Relaxed structures from a DFT study of the gas-phase reaction Mo(cyclo[CH2CHCHCHCHCHCH])(CO)2 + C6H5OH → MoH(cyclo[CH2CHCHCHCHCHCH])(OC6H5)(CO)2; second reactant: a molecular model of a phenolic hydroxyl, surface modeled: an oxidised carbon mask, or a resist

They can include metastable forms and fragments. Learned potentials proposed many of the starting structures.

A free molecule (15 C, 14 H, 1 Mo and 3 O atoms, singlet), relaxed in ωB97X-D3(BJ):
33
pbc="F F F"
Mo 0.755 -0.954 0.786
C 0.456 0.091 -1.295
H -0.213 0.928 -1.508
C -0.188 -1.197 -1.351
H -1.253 -1.15 -1.588
C 0.318 -2.457 -0.996
H -0.421 -3.261 -0.931
C 1.604 -2.675 -0.47
H 1.785 -3.666 -0.047
C 2.818 -1.874 -0.902
H 2.937 -1.854 -2
H 3.716 -2.341 -0.477
C 2.666 -0.48 -0.317
H 3.538 -0.048 0.182
C 1.734 0.442 -0.841
H 1.901 1.514 -0.697
C 0.024 -2.32 2.112
O -0.356 -3.092 2.857
C 1.33 0.254 2.311
O 1.66 0.913 3.18
H 2.056 -1.649 1.636
O -1.074 -0.063 1.273
C -1.631 0.987 0.666
C -1.052 2.272 0.713
H -0.118 2.41 1.265
C -1.657 3.351 0.07
H -1.188 4.339 0.124
C -2.852 3.185 -0.635
H -3.323 4.034 -1.138
C -3.441 1.918 -0.676
H -4.383 1.773 -1.214
C -2.843 0.832 -0.036
H -3.304 -0.16 -0.059

The reactants' complex (15 C, 14 H, 1 Mo and 3 O atoms, singlet), relaxed in ωB97X-D3(BJ):
33
pbc="F F F"
Mo 0.958 0.336 0.167
C 1.265 -0.116 2.401
H 1.401 0.603 3.214
C -0.075 -0.441 2.096
H -0.837 0.052 2.704
C -0.566 -1.229 0.994
H -1.631 -1.093 0.795
C 0.151 -1.965 0.071
H -0.409 -2.358 -0.782
C 1.554 -2.478 0.319
H 1.586 -3.168 1.183
H 1.892 -3.042 -0.561
C 2.462 -1.276 0.513
H 3.423 -1.301 -0.009
C 2.437 -0.448 1.658
H 3.342 0.103 1.928
C 1.814 2.085 0.274
O 2.288 3.141 0.322
C 1.783 0.177 -1.618
O 2.302 0.018 -2.64
O -1.114 0.104 -3.206
H -0.243 0.477 -3.395
C -1.56 0.547 -2.001
C -0.891 1.57 -1.287
H -0.116 2.156 -1.782
C -1.39 1.968 -0.033
H -0.91 2.797 0.491
C -2.569 1.401 0.476
H -2.964 1.736 1.438
C -3.238 0.434 -0.268
H -4.17 0.003 0.111
C -2.731 -0.011 -1.496
H -3.242 -0.781 -2.078
